Relaxed crystal structures

LaAlTeO6 (P-31c), relaxed in r2SCAN:
{"group": "P-31c", "cell": {"a": 5.069, "c": 10.484}, "sites": [["La", "2b", 0, 0, 0], ["Al", "2c", "1/3", "2/3", 0.25], ["Te", "2d", "2/3", "1/3", 0.25], ["O", "12i", 0.3754, -0.0018, 0.1478]]}

LaAlWO6 (P-31c), relaxed in r2SCAN:
{"group": "P-31c", "cell": {"a": 5.064, "c": 10.369}, "sites": [["La", "2b", 0, 0, 0], ["Al", "2c", "1/3", "2/3", 0.25], ["W", "2d", "2/3", "1/3", 0.25], ["O", "12i", 0.3784, -0.0021, 0.1471]]}

NaLaTa2O7 (Imma), relaxed in PBEsol:
{"group": "Imma", "cell": {"a": 7.494, "b": 7.412, "c": 10.477}, "sites": [["Ta", "4a", 0, 0, 0], ["Ta", "4c", 0.25, 0.25, 0.25], ["Na", "4b", 0, 0, 0.5], ["La", "4d", 0.25, 0.25, 0.75], ["O", "4e", 0, 0.25, 0.6341], ["O", "4e", 0, 0.25, 0.3095], ["O", "4e", 0, 0.25, 0.9311], ["O", "16j", 0.1864, 0.4433, 0.1266]]}

NaLaTa2O7 (Imma), relaxed in r2SCAN:
{"group": "Imma", "cell": {"a": 7.504, "b": 7.439, "c": 10.498}, "sites": [["Ta", "4a", 0, 0, 0], ["Ta", "4c", 0.25, 0.25, 0.25], ["Na", "4b", 0, 0, 0.5], ["La", "4d", 0.25, 0.25, 0.75], ["O", "4e", 0, 0.25, 0.6325], ["O", "4e", 0, 0.25, 0.3095], ["O", "4e", 0, 0.25, 0.932], ["O", "16j", 0.1862, 0.4424, 0.1263]]}

NaLaTa2O7 (Ima2), relaxed in r2SCAN:
{"group": "Ima2", "cell": {"a": 7.436, "b": 10.486, "c": 7.52}, "sites": [["Ta", "4a", 0, 0, 0.002], ["Ta", "4b", 0.25, 0.2463, 0.2633], ["Na", "4a", 0, 0.5, 0.0082], ["La", "4b", 0.25, 0.7508, 0.2529], ["O", "4b", 0.25, 0.6328, 0.0037], ["O", "4b", 0.25, 0.3105, 1.0045], ["O", "4b", 0.25, 0.9319, 0.0026], ["O", "8c", 0.4423, 0.1261, 0.1891], ["O", "8c", 0.4424, 0.1268, 0.8174]]}

SrLaHfTaO7 (Imma), relaxed in r2SCAN:
{"group": "Imma", "cell": {"a": 7.598, "b": 7.535, "c": 10.749}, "sites": [["Hf", "4a", 0, 0, 0], ["Ta", "4c", 0.25, 0.25, 0.25], ["Sr", "4b", 0, 0, 0.5], ["La", "4d", 0.25, 0.25, 0.75], ["O", "4e", 0, 0.25, 0.6327], ["O", "4e", 0, 0.25, 0.3103], ["O", "4e", 0, 0.25, 0.9196], ["O", "16j", 0.1996, 0.4415, 0.1278]]}

NaLaTa2O7 (Cmc21), relaxed in r2SCAN:
{"group": "Cmc2_1", "cell": {"a": 3.957, "b": 25.705, "c": 5.574}, "sites": [["Na", "4a", 0, 0.4524, 0.25], ["La", "4a", 0, 0.2947, 0.7758], ["Ta", "4a", 0.5, 0.4459, 0.7361], ["Ta", "4a", 0.5, 0.3448, 0.2351], ["O", "4a", 0, 0.4492, 0.7159], ["O", "4a", 0, 0.3445, 0.2052], ["O", "4a", 0.5, 0.4884, 0.0196], ["O", "4a", 0.5, 0.3799, 0.9005], ["O", "4a", 0.5, 0.408, 0.4131], ["O", "4a", 0.5, 0.2978, 0.5005], ["O", "4a", 0.5, 0.2805, 0.0221]]}

NaLaTa2O7 (P4122), relaxed in r2SCAN:
{"group": "P4_122", "cell": {"a": 7.45, "c": 10.558}, "sites": [["Na", "4a", 0, 0.2303, 0], ["La", "4b", 0.5, 0.2367, 0], ["Ta", "4a", 0, 0.7547, 0], ["Ta", "4b", 0.5, 0.7498, 0], ["O", "4c", 0.7455, 0.7455, 0.375], ["O", "4c", 0.0627, 0.0627, 0.375], ["O", "4c", 0.4461, 0.4461, 0.375], ["O", "8d", 0.2494, 0.7387, 0.9367], ["O", "8d", 0.4349, 0.9379, 0.1211]]}

KLaTa2O7 (P4122), relaxed in PBEsol:
{"group": "P4_122", "cell": {"a": 7.529, "c": 10.621}, "sites": [["K", "4a", 0, 0.2394, 0], ["La", "4b", 0.5, 0.2363, 0], ["Ta", "4a", 0, 0.7502, 0], ["Ta", "4b", 0.5, 0.748, 0], ["O", "4c", 0.7267, 0.7267, 0.375], ["O", "4c", 0.0701, 0.0701, 0.375], ["O", "4c", 0.442, 0.442, 0.375], ["O", "8d", 0.2493, 0.7362, 0.9382], ["O", "8d", 0.4349, 0.9384, 0.1198]]}

LaAgTa2O7 (P4122), relaxed in r2SCAN:
{"group": "P4_122", "cell": {"a": 7.453, "c": 10.623}, "sites": [["Ag", "4a", 0, 0.2409, 0], ["La", "4b", 0.5, 0.231, 0], ["Ta", "4a", 0, 0.7536, 0], ["Ta", "4b", 0.5, 0.7457, 0], ["O", "4c", 0.7535, 0.7535, 0.375], ["O", "4c", 0.0683, 0.0683, 0.375], ["O", "4c", 0.4514, 0.4514, 0.375], ["O", "8d", 0.2488, 0.727, 0.939], ["O", "8d", 0.4326, 0.9356, 0.1179]]}
